Relaxed point defects in AgIn2PSe2 (I-4m2)

Each is one defect in a periodic cell, named by the atoms that it adds and removes. Nearby atoms may have rearranged, and its site needn't be the most stable one. Unless it was free, the lattice is the bulk crystal's, which may come from another functional.

Ag in place of one P atom (Ag10In18P8Se18, charge -2), loosely relaxed in r2SCAN+rVV10:
54
Lattice="12.5415 0 0 0 12.5415 0 6.2707 6.2707 9.2278" pbc="T T T"
Ag 8.402 4.209 0.008
Ag 12.337 4.152 0.029
Ag 3.915 12.444 0.14
Ag 12.458 12.419 0.106
Ag 4.155 3.786 0.191
Se 2.042 4.36 1.506
Se 6.201 8.402 1.517
Se 2.163 8.505 1.532
Se 10.303 12.462 1.549
Se 6.337 4.2 1.611
Se 10.434 8.288 1.553
Se 6.164 12.607 1.64
Se 10.415 4.042 1.752
Se 1.986 12.77 1.752
In 6.297 6.333 3.123
In 2.114 6.405 3.096
In 10.45 10.399 3.088
In 6.284 10.465 3.127
In 14.647 10.58 3.119
In 10.555 6.219 3.154
In 11.233 14.329 3.235
In 6.333 14.674 3.266
In 14.148 2.462 3.366
P 8.604 14.606 4.519
P 4.099 14.718 4.517
P 12.627 6.242 4.618
P 4.217 6.312 4.59
P 8.406 6.312 4.56
P 8.374 10.445 4.593
P 12.539 10.427 4.566
P 4.197 10.495 4.599
In 13.053 16.396 5.775
In 8.438 4.19 5.995
In 12.582 8.328 6.028
In 12.38 12.511 6.014
In 8.334 12.566 6.045
In 4.163 12.653 5.979
In 4.283 4.182 6.069
In 4.23 8.391 6.055
In 8.369 8.363 6.069
Ag 10.89 14.7 6.101
Se 14.573 12.525 7.516
Se 10.594 16.933 7.524
Se 10.49 8.243 7.602
Se 14.671 8.418 7.613
Se 6.219 12.537 7.589
Se 6.393 16.733 7.605
Se 6.298 8.338 7.663
Se 14.835 16.789 7.732
Se 10.321 12.27 7.782
Ag 10.349 14.64 8.928
Ag 14.398 6.313 9.218
Ag 14.55 14.56 9.153
Ag 18.802 14.584 9.223

Ag in place of one P atom (Ag10In18P8Se18, charge -4), loosely relaxed in r2SCAN+rVV10:
54
Lattice="12.5415 0 0 0 12.5415 0 6.2707 6.2707 9.2278" pbc="T T T"
Ag 3.963 3.942 0.027
Ag 8.207 3.908 0.087
Ag 12.412 4.147 0.105
Ag 3.908 12.417 0.097
Ag 8.147 12.448 0.06
Ag 12.406 12.433 0.13
Se 2.206 8.444 1.535
Se 6.243 8.394 1.507
Se 2.032 4.215 1.645
Se 6.153 4.188 1.621
Se 10.445 8.441 1.557
Se 6.127 12.609 1.645
Se 10.298 12.602 1.623
Se 10.333 4.231 1.656
Se 1.996 12.677 1.712
In 6.273 6.32 3.116
In 10.531 6.34 3.122
In 14.614 6.34 3.099
In 6.27 10.463 3.123
In 10.531 10.523 3.143
In 14.604 10.516 3.137
In 6.289 14.677 3.306
In 11.152 14.658 3.253
In 14.097 14.712 3.553
P 8.547 14.642 4.499
P 4.194 6.301 4.598
P 8.382 6.324 4.556
P 12.575 6.297 4.607
P 4.199 10.502 4.613
P 8.38 10.458 4.567
P 4.112 14.658 4.571
P 12.569 10.547 4.652
In 13.019 12.961 5.725
In 12.902 16.38 5.673
In 8.426 4.185 6.002
In 12.541 8.404 5.97
In 8.433 12.575 6.029
In 4.233 4.155 6.069
In 4.211 8.396 6.05
In 8.357 8.384 6.059
In 4.255 12.634 6.089
Ag 10.839 14.598 6.069
Se 10.468 8.245 7.592
Se 14.634 8.271 7.576
Se 10.536 12.273 7.563
Se 6.367 12.522 7.628
Se 6.355 16.766 7.604
Se 10.54 16.875 7.56
Se 6.282 8.36 7.662
Se 14.801 12.336 7.707
Se 14.746 16.737 7.683
Ag 10.379 14.513 8.918
Ag 14.589 14.498 9.098
Ag 6.271 14.6 9.226

Ag in place of one P atom (Ag10In18P8Se18, charge +1, atomic moments summing to 0.6 μB), loosely relaxed in r2SCAN+rVV10:
54
Lattice="12.5415 0 0 0 12.5415 0 6.2707 6.2707 9.2278" pbc="T T T"
Ag 12.509 8.199 0.215
Ag 4.019 3.88 0.338
Ag 3.843 12.816 0.41
Se 2.237 8.374 1.496
Se 6.143 8.399 1.525
Se 1.799 4.24 1.608
Se 6.354 4.215 1.571
Se 10.342 8.297 1.575
Se 10.295 12.525 1.591
Se 6.229 12.669 1.613
Se 10.426 4.077 1.75
Se 1.607 12.629 1.714
In 2.88 2.131 2.583
In 2.173 6.339 3.145
In 6.354 6.342 3.115
In 2.15 10.441 3.08
In 10.47 10.406 3.097
In 6.324 10.476 3.082
In 10.526 6.257 3.194
In 6.564 14.719 3.217
In 10.841 14.47 3.265
P 12.588 10.342 4.517
P 4.229 10.503 4.534
P 4.264 6.315 4.574
P 8.411 6.3 4.619
P 12.628 6.306 4.613
P 8.386 10.471 4.571
P 4.377 14.704 4.578
P 8.581 14.675 4.743
In 12.599 12.427 5.915
In 4.223 8.417 6.009
In 8.389 8.399 6.05
In 4.232 12.572 5.992
Ag 11.011 14.587 5.983
In 4.214 4.258 6.056
In 12.602 8.352 6.114
In 8.335 12.505 6.097
In 8.371 4.281 6.171
In 12.531 4.26 6.167
Se 14.656 12.548 7.519
Se 6.294 8.321 7.602
Se 10.477 8.379 7.647
Se 14.72 8.395 7.634
Se 10.499 12.292 7.648
Se 6.247 12.552 7.647
Se 14.708 16.679 7.632
Se 6.26 16.544 7.652
Se 10.387 17.069 7.868
Ag 10.389 14.605 8.792
Ag 18.397 6.127 9.008
Ag 14.44 6.21 9.135
Ag 18.424 10.379 9.093
Ag 14.703 10.493 9.198
Ag 14.453 14.522 9.194

Ag in place of one P atom (Ag10In18P8Se18, charge -1, atomic moments summing to 0.6 μB), loosely relaxed in r2SCAN+rVV10:
54
Lattice="12.5415 0 0 0 12.5415 0 6.2707 6.2707 9.2278" pbc="T T T"
Ag 12.383 4.142 0.011
Ag 12.518 8.304 -0.001
Ag 8.198 12.492 0.018
Ag 12.487 12.424 0.085
Ag 4.195 3.797 0.173
Ag 3.911 12.44 0.158
Se 2.072 4.35 1.482
Se 10.423 8.326 1.548
Se 6.194 8.406 1.52
Se 2.164 8.529 1.51
Se 6.368 4.199 1.595
Se 10.376 12.507 1.603
Se 6.183 12.584 1.611
Se 10.449 4.063 1.73
Se 1.964 12.798 1.798
In 2.153 6.411 3.05
In 6.302 6.33 3.111
In 10.533 6.252 3.141
In 10.457 10.402 3.126
In 6.276 10.46 3.133
In 14.639 10.576 3.135
In 6.304 14.665 3.222
In 11.038 14.442 3.292
In 14.206 2.488 3.376
P 4.112 14.715 4.523
P 4.225 6.315 4.576
P 8.404 6.316 4.559
P 12.641 6.264 4.553
P 8.367 10.446 4.598
P 12.545 10.384 4.602
P 4.19 10.496 4.602
P 8.533 14.614 4.558
In 12.978 3.933 5.716
In 4.29 4.193 6.05
In 8.424 4.209 6.005
In 4.23 8.391 6.048
In 4.153 12.647 5.983
In 12.592 8.283 6.071
In 8.364 8.363 6.069
In 12.379 12.43 6.089
In 8.306 12.548 6.06
Ag 10.893 14.658 6.08
Se 14.579 12.518 7.55
Se 10.646 16.946 7.469
Se 10.48 8.221 7.617
Se 14.691 8.353 7.634
Se 6.201 12.539 7.601
Se 6.38 16.729 7.616
Se 6.296 8.329 7.656
Se 14.777 16.745 7.652
Se 10.304 12.297 7.806
Ag 10.38 14.687 8.92
Ag 14.696 10.438 9.212
Ag 14.535 14.566 9.168

Ag in place of one P atom (Ag10In18P8Se18, charge -3, atomic moments summing to 0.6 μB), loosely relaxed in r2SCAN+rVV10:
54
Lattice="12.5415 0 0 0 12.5415 0 6.2707 6.2707 9.2278" pbc="T T T"
Ag 8.338 4.127 0.011
Ag 4.095 3.863 0.147
Ag 12.389 4.136 0.062
Ag 12.418 12.427 0.132
Ag 3.936 12.48 0.178
Se 6.206 8.39 1.521
Se 2.19 8.453 1.524
Se 2.034 4.246 1.599
Se 6.284 4.191 1.615
Se 10.446 8.346 1.557
Se 10.269 12.517 1.576
Se 6.183 12.608 1.646
Se 10.384 4.138 1.696
Se 1.975 12.722 1.742
In 6.296 6.318 3.126
In 10.557 6.267 3.149
In 14.637 6.354 3.093
In 10.492 10.448 3.108
In 6.291 10.459 3.125
In 14.633 10.533 3.111
In 11.161 14.469 3.229
In 6.308 14.675 3.29
In 14.101 14.833 3.501
P 8.563 14.621 4.53
P 4.104 14.677 4.538
P 4.208 6.294 4.589
P 8.407 6.312 4.565
P 12.613 6.27 4.624
P 8.386 10.44 4.584
P 4.205 10.495 4.593
P 12.56 10.485 4.587
In 12.951 16.387 5.746
In 12.635 12.785 5.824
In 8.429 4.197 6.024
In 4.228 8.388 6.036
In 12.564 8.378 5.997
In 4.22 12.636 6.025
In 4.255 4.158 6.065
In 8.374 8.367 6.073
In 8.401 12.555 6.05
Ag 10.783 14.738 6.054
Se 10.492 8.254 7.603
Se 14.664 8.381 7.585
Se 6.299 12.514 7.61
Se 14.676 12.476 7.577
Se 6.36 16.751 7.613
Se 10.536 16.93 7.611
Se 6.291 8.336 7.656
Se 10.472 12.255 7.655
Se 14.785 16.75 7.7
Ag 10.355 14.559 8.887
Ag 14.395 6.271 9.184
Ag 14.558 14.529 9.161
Ag 6.266 14.587 9.215

Ag in place of one In atom (Ag10In17P9Se18, charge -2), relaxed in r2SCAN+rVV10:
54
Lattice="12.5415 0 0 0 12.5415 0 6.2707 6.2707 9.2278" pbc="T T T"
Ag 12.471 4.096 -0.001
Ag 12.451 8.261 0.024
Ag 4.066 12.434 0.005
Ag 12.449 12.444 0.037
Se 2.087 4.211 1.585
Se 6.229 4.189 1.597
Se 10.413 4.216 1.585
Se 2.082 8.415 1.588
Se 6.23 8.407 1.598
Se 10.383 8.411 1.583
Se 2.059 12.581 1.626
Se 6.232 12.571 1.604
Se 10.396 12.577 1.619
In 6.301 6.293 3.139
In 10.494 6.312 3.128
In 14.652 6.308 3.127
In 6.293 10.482 3.187
In 10.553 10.468 3.194
In 14.581 10.472 3.21
In 6.293 14.652 3.188
In 10.542 14.683 3.184
In 14.591 14.683 3.202
P 4.208 6.3 4.603
P 8.398 6.3 4.599
P 12.573 6.314 4.594
P 4.193 10.499 4.619
P 8.406 10.503 4.606
P 4.194 14.636 4.622
P 8.405 14.641 4.607
P 12.562 10.567 4.686
P 12.56 14.607 4.656
In 12.575 4.176 5.988
In 8.404 8.408 6.047
In 12.574 8.441 5.998
Ag 12.577 12.591 6.018
In 4.207 4.192 6.055
In 8.403 4.19 6.051
In 4.207 8.404 6.056
In 8.457 12.568 6.134
In 16.699 12.564 6.148
Se 6.312 8.315 7.618
Se 10.497 8.291 7.606
Se 14.657 8.293 7.607
Se 6.317 12.512 7.625
Se 10.511 12.498 7.631
Se 6.308 16.695 7.622
Se 10.5 16.695 7.606
Se 14.656 16.676 7.607
Se 14.663 12.467 7.652
Ag 10.344 10.375 9.152
Ag 14.539 10.355 9.201
Ag 10.355 14.513 9.183
Ag 14.514 14.486 9.189
Ag 14.536 18.693 9.221

Ag in place of one In atom (Ag10In17P9Se18, charge -1, atomic moments summing to 0.7 μB), relaxed in r2SCAN+rVV10:
54
Lattice="12.5415 0 0 0 12.5415 0 6.2707 6.2707 9.2278" pbc="T T T"
Ag 12.472 4.098 0.004
Ag 12.454 8.269 0.03
Ag 12.445 12.446 0.033
Se 2.08 4.194 1.594
Se 6.242 4.197 1.581
Se 10.42 4.2 1.597
Se 2.084 8.402 1.585
Se 6.237 8.404 1.589
Se 10.391 8.402 1.591
Se 2.058 12.568 1.612
Se 6.232 12.571 1.597
Se 10.394 12.566 1.61
In 6.299 6.297 3.139
In 10.485 6.307 3.138
In 14.656 6.302 3.129
In 6.291 10.478 3.18
In 10.535 10.464 3.19
In 14.591 10.464 3.197
In 6.292 14.65 3.177
In 10.51 14.646 3.189
In 14.615 14.652 3.194
P 4.207 6.299 4.604
P 8.392 6.294 4.603
P 12.573 6.298 4.602
P 4.193 10.492 4.615
P 8.398 10.493 4.607
P 4.201 14.639 4.624
P 8.393 14.639 4.62
P 12.562 10.563 4.666
P 12.564 14.594 4.654
In 12.573 4.167 6.017
In 8.386 8.399 6.049
In 12.569 8.433 6.006
Ag 12.572 12.585 6.019
In 4.214 4.197 6.058
In 8.387 4.193 6.057
In 4.217 8.4 6.056
In 4.184 12.557 6.128
In 8.429 12.553 6.127
Se 6.308 8.316 7.629
Se 10.49 8.314 7.609
Se 14.657 8.331 7.613
Se 6.311 12.513 7.642
Se 10.512 12.509 7.617
Se 14.66 12.508 7.633
Se 6.304 16.693 7.631
Se 10.488 16.697 7.618
Se 14.661 16.69 7.62
Ag 10.347 10.388 9.16
Ag 14.567 10.399 9.195
Ag 10.363 14.518 9.178
Ag 14.536 14.512 9.189
Ag 10.343 18.721 9.227
Ag 14.537 18.722 9.214

In in place of one Se atom (Ag9In19P9Se17, charge +1), relaxed in r2SCAN+rVV10:
54
Lattice="12.5415 0 0 0 12.5415 0 6.2707 6.2707 9.2278" pbc="T T T"
Ag 4.029 0.111 0.082
Ag 8.279 0.091 0.107
Ag 4.033 3.954 0.068
Ag 8.318 3.985 0.053
Ag 12.485 8.261 0.194
In 6.295 8.303 1.27
Se 6.226 3.913 1.552
Se 1.993 4.188 1.61
Se 10.457 4.187 1.603
Se 2.204 8.415 1.627
Se 1.988 12.601 1.631
Se 10.438 12.602 1.628
Se 6.196 12.734 1.59
Se 10.355 8.416 1.679
In 6.306 6.016 2.98
In 6.277 10.548 2.951
In 10.463 6.243 3.185
In 2.149 6.259 3.164
In 14.692 10.536 3.204
In 10.447 10.551 3.232
In 10.478 14.668 3.203
In 14.661 14.668 3.2
In 6.303 14.592 3.342
P 4.278 6.266 4.551
P 8.33 6.265 4.563
P 12.581 6.316 4.592
P 4.272 10.509 4.585
P 8.309 10.515 4.581
P 12.578 10.484 4.619
P 4.169 14.649 4.713
P 8.432 14.651 4.72
P 12.571 14.664 4.672
In 4.261 8.388 5.984
In 8.329 8.399 5.982
In 4.224 4.225 6.108
In 8.364 4.225 6.121
In 12.566 4.235 6.062
In 12.577 8.394 6.061
In 4.21 12.521 6.127
In 8.372 12.524 6.128
In 12.568 12.559 6.099
Se 10.432 8.339 7.526
Se 14.714 8.332 7.544
Se 6.302 8.297 7.605
Se 10.501 12.403 7.7
Se 14.635 12.426 7.701
Se 6.297 12.57 7.71
Se 6.295 16.642 7.695
Se 10.502 16.862 7.697
Se 14.638 16.877 7.685
Ag 10.169 14.619 8.909
Ag 14.939 14.644 8.94
Ag 18.707 10.349 9.15
Ag 18.695 18.718 9.209

In in place of one Se atom (Ag9In19P9Se17, charge +3), loosely relaxed in r2SCAN+rVV10:
54
Lattice="12.5415 0 0 0 12.5415 0 6.2707 6.2707 9.2278" pbc="T T T"
Ag 8.31 0.12 0.091
Ag 4.007 3.92 0.108
Ag 4.024 12.564 0.079
Ag 8.295 3.893 0.173
Ag 12.418 8.257 0.16
In 6.288 8.338 0.803
Se 1.973 4.195 1.606
Se 6.195 4.184 1.599
Se 10.467 4.183 1.595
Se 2.162 8.395 1.561
Se 10.292 8.394 1.619
Se 1.991 12.607 1.605
Se 6.222 12.637 1.594
Se 10.451 12.615 1.596
In 2.121 6.276 3.123
In 10.5 6.252 3.135
In 10.497 10.535 3.121
In 14.65 10.514 3.113
In 10.514 14.665 3.189
In 14.635 14.668 3.179
In 6.294 14.674 3.261
In 6.319 5.974 3.421
In 6.304 10.861 3.428
P 4.177 6.321 4.643
P 12.584 6.315 4.582
P 4.165 10.472 4.63
P 8.441 10.472 4.636
P 12.573 10.454 4.569
P 8.427 14.663 4.648
P 8.453 6.306 4.662
P 12.576 14.647 4.675
P 4.17 14.665 4.657
In 12.583 4.231 6.032
In 12.572 8.389 6.035
In 12.573 12.521 6.044
In 4.215 4.202 6.116
In 8.382 4.184 6.132
In 4.262 8.401 6.112
In 8.384 8.398 6.129
In 4.185 12.575 6.115
In 8.381 12.583 6.112
Se 10.513 8.314 7.61
Se 14.667 8.36 7.583
Se 6.319 8.32 7.673
Se 10.508 12.33 7.657
Se 14.617 12.302 7.685
Se 6.29 12.578 7.658
Se 6.296 16.631 7.671
Se 10.527 16.809 7.688
Se 14.638 16.882 7.692
Ag 14.997 14.569 8.744
Ag 10.084 14.534 8.817
Ag 18.699 10.417 9.145
Ag 18.703 18.685 9.186

In in place of one Se atom (Ag9In19P9Se17, charge -1), loosely relaxed in r2SCAN+rVV10:
54
Lattice="12.5415 0 0 0 12.5415 0 6.2707 6.2707 9.2278" pbc="T T T"
Ag 8.218 4.053 0.147
Ag 8.217 0.121 0.179
Ag 4.049 0.163 0.159
Ag 4.109 3.993 0.192
Ag 12.553 8.188 0.185
In 6.35 8.216 0.689
Se 10.446 4.195 1.639
Se 2.242 8.397 1.636
Se 10.401 8.41 1.647
Se 10.447 12.589 1.649
Se 6.219 4.1 1.745
Se 1.989 4.194 1.665
Se 1.961 12.593 1.674
Se 6.172 12.586 1.693
In 6.299 10.136 2.821
In 6.19 6.505 2.932
In 10.408 6.278 3.216
In 14.695 6.277 3.227
In 10.461 10.511 3.244
In 14.721 10.502 3.234
In 10.475 14.662 3.231
In 6.294 14.589 3.27
In 14.662 14.662 3.254
P 8.304 10.443 4.546
P 4.254 6.254 4.625
P 8.276 6.283 4.566
P 12.549 6.338 4.613
P 4.328 10.414 4.552
P 12.594 10.499 4.65
P 4.192 14.598 4.72
P 8.41 14.618 4.706
P 12.563 14.681 4.722
In 8.336 4.238 6.048
In 4.213 8.36 6.038
In 8.376 8.369 6.008
In 4.251 4.198 6.078
In 12.568 4.265 6.117
In 12.578 8.407 6.106
In 4.238 12.422 6.068
In 8.366 12.456 6.066
In 12.582 12.572 6.158
Se 6.31 8.282 7.622
Se 10.451 8.404 7.605
Se 14.685 8.397 7.636
Se 10.428 16.975 7.643
Se 14.705 16.994 7.627
Se 10.453 12.394 7.682
Se 14.712 12.431 7.674
Se 6.314 12.507 7.681
Se 6.313 16.587 7.687
Ag 10.036 14.684 8.752
Ag 15.081 14.724 8.79
Ag 18.706 10.321 9.193
Ag 18.684 18.673 9.188

In in place of one Se atom (Ag9In19P9Se17, charge -3), loosely relaxed in r2SCAN+rVV10:
54
Lattice="12.5415 0 0 0 12.5415 0 6.2707 6.2707 9.2278" pbc="T T T"
Ag 12.451 12.46 0.013
Ag 4.226 4.252 0.127
Ag 4.232 0.173 0.206
Ag 7.793 8.325 0.841
In 5.128 8.263 1.312
Se 6.382 4.085 1.636
Se 2.069 4.191 1.623
Se 10.45 4.185 1.645
Se 2.064 12.612 1.643
Se 6.449 12.681 1.571
Se 1.491 8.415 1.747
Se 10.354 8.388 1.71
Se 10.448 12.545 1.668
In 6.692 10.22 2.63
In 6.522 6.438 2.885
In 2.268 6.322 3.152
In 2.28 10.475 3.192
In 10.45 14.64 3.234
In 10.608 6.259 3.251
In 10.641 10.485 3.305
In 6.204 14.619 3.26
In 14.692 14.677 3.269
P 4.555 10.35 4.273
P 4.387 6.122 4.526
P 8.472 6.259 4.614
P 8.456 10.439 4.579
P 12.717 6.283 4.682
P 8.347 14.615 4.677
P 12.551 14.659 4.702
P 12.745 10.583 4.752
P 4.168 14.507 4.773
In 4.384 8.318 5.779
In 8.524 8.361 6.039
In 8.331 4.203 6.065
In 16.627 4.155 6.107
In 12.706 8.407 6.097
In 16.387 12.171 6.122
In 8.303 12.464 6.069
In 12.595 4.202 6.177
In 12.563 12.637 6.315
Se 6.381 8.265 7.539
Se 14.912 8.429 7.521
Se 6.182 12.344 7.557
Se 10.419 17.004 7.626
Se 10.599 8.477 7.656
Se 10.333 12.645 7.709
Se 6.258 16.662 7.662
Se 14.624 16.54 7.797
Se 14.469 12.909 8.057
Ag 9.362 14.895 8.834
Ag 14.645 6.281 9.019
Ag 18.328 14.398 9.005
Ag 14.558 10.485 9.07
Ag 18.729 10.23 9.226

In in place of one Se atom (Ag9In19P9Se17, charge +2, atomic moments summing to 0.6 μB), relaxed in r2SCAN+rVV10:
54
Lattice="12.5415 0 0 0 12.5415 0 6.2707 6.2707 9.2278" pbc="T T T"
Ag 8.276 0.104 0.098
Ag 4.025 3.971 0.078
Ag 8.283 3.984 0.107
Ag 4.04 12.589 0.08
Ag 12.45 8.266 0.176
In 6.298 8.28 1.095
Se 6.205 4.104 1.595
Se 1.988 4.201 1.605
Se 10.461 4.193 1.586
Se 2.185 8.407 1.592
Se 10.313 8.408 1.636
Se 1.996 12.596 1.619
Se 10.433 12.599 1.616
Se 6.204 12.653 1.594
In 10.488 6.254 3.147
In 14.668 6.273 3.143
In 6.281 10.529 3.1
In 10.458 10.535 3.191
In 14.67 10.521 3.174
In 10.503 14.671 3.18
In 14.653 14.668 3.178
In 6.312 6.008 3.296
In 6.307 14.617 3.27
P 4.204 6.321 4.628
P 8.418 6.306 4.639
P 12.58 6.318 4.595
P 4.227 10.492 4.602
P 8.356 10.491 4.605
P 12.569 10.468 4.598
P 4.183 14.672 4.661
P 8.431 14.671 4.661
P 12.578 14.659 4.66
In 12.578 4.228 6.048
In 4.216 4.21 6.113
In 8.377 4.198 6.129
In 4.254 8.43 6.076
In 8.373 8.427 6.082
In 12.576 8.396 6.06
In 12.574 12.547 6.065
In 4.233 12.56 6.083
In 8.356 12.563 6.085
Se 10.484 8.329 7.597
Se 14.684 8.357 7.59
Se 10.487 12.37 7.641
Se 14.657 12.364 7.647
Se 6.314 8.297 7.652
Se 6.299 12.585 7.679
Se 6.296 16.64 7.678
Se 10.516 16.818 7.694
Se 14.64 16.874 7.692
Ag 14.923 14.592 8.846
Ag 10.152 14.56 8.883
Ag 18.71 10.389 9.135
Ag 18.695 18.688 9.216

In in place of one Se atom (Ag9In19P9Se17, charge -2, atomic moments summing to 0.6 μB), loosely relaxed in r2SCAN+rVV10:
54
Lattice="12.5415 0 0 0 12.5415 0 6.2707 6.2707 9.2278" pbc="T T T"
Ag 12.412 12.488 0.027
Ag 4.138 4.052 0.112
Ag 4.17 12.587 0.155
Ag 7.621 8.279 0.825
Se 6.361 4.009 1.55
Se 6.414 12.773 1.501
Se 2.028 4.181 1.62
Se 10.445 4.201 1.646
Se 2.039 12.601 1.633
Se 1.548 8.414 1.674
Se 10.282 8.418 1.733
Se 10.413 12.564 1.672
In 4.975 8.441 1.843
In 6.816 10.41 2.598
In 6.613 6.318 2.721
In 2.226 6.306 3.147
In 10.598 6.282 3.237
In 2.236 10.485 3.192
In 10.455 14.657 3.232
In 10.639 10.51 3.299
In 6.236 14.625 3.285
In 14.692 14.663 3.258
P 4.517 10.408 4.284
P 4.418 6.184 4.424
P 8.442 6.268 4.582
P 8.473 10.519 4.615
P 12.696 6.278 4.677
P 12.726 10.575 4.749
P 8.37 14.648 4.707
P 12.555 14.648 4.695
P 4.179 14.556 4.76
In 4.37 8.344 5.766
In 8.476 8.388 5.992
In 8.328 4.24 6.09
In 16.647 4.225 6.076
In 12.706 8.405 6.094
In 16.518 12.274 6.118
In 8.343 12.529 6.134
In 12.599 4.193 6.166
In 12.607 12.637 6.302
Se 6.357 8.28 7.516
Se 14.909 8.388 7.507
Se 10.568 8.362 7.599
Se 6.223 12.427 7.628
Se 10.42 12.52 7.748
Se 6.243 16.702 7.663
Se 10.435 16.839 7.671
Se 14.627 16.503 7.782
Se 14.574 12.853 8
Ag 9.582 14.682 8.92
Ag 14.646 6.221 8.999
Ag 14.611 10.45 9.057
Ag 18.286 14.491 9.068
Ag 18.7 10.249 9.195

In in place of one P atom (Ag9In19P8Se18, charge -2), relaxed in r2SCAN+rVV10:
54
Lattice="12.5415 0 0 0 12.5415 0 6.2707 6.2707 9.2278" pbc="T T T"
Ag 4.162 3.912 0.019
Ag 12.446 4.116 0.018
Ag 12.45 12.447 0.078
Se 2.107 4.282 1.499
Se 10.324 4.299 1.482
Se 10.286 12.511 1.473
Se 2.12 12.553 1.523
Se 2.099 8.422 1.606
Se 6.252 8.398 1.59
Se 10.443 8.413 1.609
Se 6.217 4.188 1.672
Se 6.189 12.619 1.683
In 10.445 2.13 2.992
In 2.113 2.154 3.088
In 10.515 6.289 3.139
In 14.649 6.297 3.133
In 10.509 10.528 3.144
In 6.305 6.315 3.177
In 6.301 10.48 3.173
In 14.642 10.53 3.15
In 6.295 14.675 3.296
P 4.204 6.29 4.614
P 8.415 6.288 4.604
P 12.585 6.279 4.603
P 4.206 10.498 4.621
P 8.408 10.495 4.609
P 12.576 10.506 4.621
In 12.512 14.607 4.609
P 4.193 14.671 4.622
P 8.418 14.66 4.597
In 12.591 8.385 5.923
In 8.392 8.388 6.045
In 4.212 4.192 6.095
In 8.441 4.181 6.074
In 12.604 4.2 6.139
In 4.229 8.39 6.052
In 4.207 12.6 6.082
In 8.439 12.595 6.075
In 12.58 12.535 6.221
Se 10.532 8.29 7.534
Se 6.316 8.332 7.634
Se 14.641 8.306 7.553
Se 6.328 12.527 7.615
Se 6.336 16.726 7.622
Se 10.423 12.374 7.744
Se 14.75 12.415 7.73
Se 10.462 16.737 7.704
Se 14.735 16.735 7.725
Ag 14.414 10.245 9.22
Ag 10.364 14.524 9.158
Ag 14.577 14.529 9.205
Ag 18.757 14.57 9.226
Ag 10.427 18.794 9.211
Ag 14.359 18.791 9.204

In in place of one P atom (Ag9In19P8Se18, charge -1, atomic moments summing to 0.6 μB), loosely relaxed in r2SCAN+rVV10:
54
Lattice="12.5415 0 0 0 12.5415 0 6.2707 6.2707 9.2278" pbc="T T T"
Ag 8.296 8.281 0.007
Ag 4.26 3.89 0.081
Ag 12.465 12.443 0.063
Se 10.283 12.419 1.431
Se 2.14 4.325 1.457
Se 2.135 12.569 1.496
Se 6.343 4.21 1.639
Se 10.438 4.164 1.593
Se 10.441 8.314 1.6
Se 2.081 8.427 1.611
Se 6.235 8.399 1.595
Se 6.225 12.623 1.675
In 2.136 2.197 3
In 10.339 14.46 3.029
In 14.655 6.309 3.14
In 10.465 10.434 3.116
In 14.653 10.547 3.128
In 10.522 6.238 3.187
In 6.306 6.316 3.175
In 6.292 10.482 3.166
In 6.294 14.693 3.254
P 4.21 6.3 4.611
P 8.412 6.282 4.615
P 12.606 6.268 4.637
P 4.196 10.495 4.607
P 8.388 10.478 4.609
P 12.552 10.459 4.566
In 12.546 14.63 4.611
P 4.188 14.693 4.589
P 8.376 14.641 4.653
In 12.608 8.378 5.966
In 4.153 12.607 6.034
In 4.224 4.202 6.083
In 8.457 4.198 6.097
In 4.232 8.393 6.051
In 8.39 8.382 6.051
In 8.344 12.556 6.102
In 12.373 12.422 6.189
In 12.652 16.758 6.229
Se 10.532 8.322 7.539
Se 6.315 8.316 7.63
Se 14.664 8.434 7.584
Se 6.227 12.528 7.622
Se 14.618 12.526 7.625
Se 6.339 16.711 7.616
Se 10.479 16.754 7.728
Se 10.331 12.372 7.786
Se 14.784 16.771 7.768
Ag 14.343 6.352 9.141
Ag 10.464 6.289 9.213
Ag 18.737 10.378 9.215
Ag 14.63 10.452 9.225
Ag 10.36 14.543 9.173
Ag 18.767 14.583 9.226

In in place of one Ag atom (Ag8In19P9Se18, charge +2), loosely relaxed in r2SCAN+rVV10:
54
Lattice="12.5415 0 0 0 12.5415 0 6.2707 6.2707 9.2278" pbc="T T T"
Ag 4.106 8.242 0.002
Ag 12.459 8.215 0.04
Ag 12.449 4.162 0.065
Se 10.423 12.57 1.542
Se 2.074 4.229 1.585
Se 6.226 4.221 1.586
Se 10.376 4.224 1.583
Se 2.07 8.39 1.576
Se 6.23 8.393 1.59
Se 10.394 8.389 1.57
Se 2.094 12.576 1.55
Se 6.228 12.575 1.595
In 6.293 2.137 3.133
In 6.302 6.302 3.135
In 10.494 6.306 3.147
In 6.291 10.469 3.142
In 10.487 2.188 3.178
In 14.641 2.189 3.179
In 14.663 6.309 3.156
In 10.478 10.408 3.183
In 14.651 10.417 3.181
P 4.223 6.301 4.609
P 8.391 6.297 4.598
P 12.577 6.308 4.606
P 4.212 10.485 4.612
P 8.374 10.486 4.616
P 12.567 10.496 4.612
P 4.214 14.647 4.602
P 8.375 14.646 4.608
P 12.565 14.664 4.62
In 4.14 4.21 6.034
In 8.46 4.217 6.038
In 4.146 8.383 6.044
In 8.454 8.372 6.041
In 12.575 4.228 6.068
In 12.575 8.391 6.061
In 4.196 12.566 6.077
In 8.408 12.565 6.084
In 12.572 12.576 6.086
Se 10.496 8.346 7.632
Se 14.655 8.336 7.642
Se 6.304 12.504 7.62
Se 10.49 12.501 7.632
Se 14.663 12.502 7.63
Se 10.495 16.655 7.634
Se 14.66 16.663 7.642
Se 6.304 8.372 7.674
Se 6.301 16.695 7.675
Ag 10.37 10.372 9.221
Ag 14.505 10.374 9.213
Ag 14.513 14.516 9.223
Ag 10.414 18.726 9.157
Ag 14.485 18.721 9.179
In 18.797 18.799 9.221
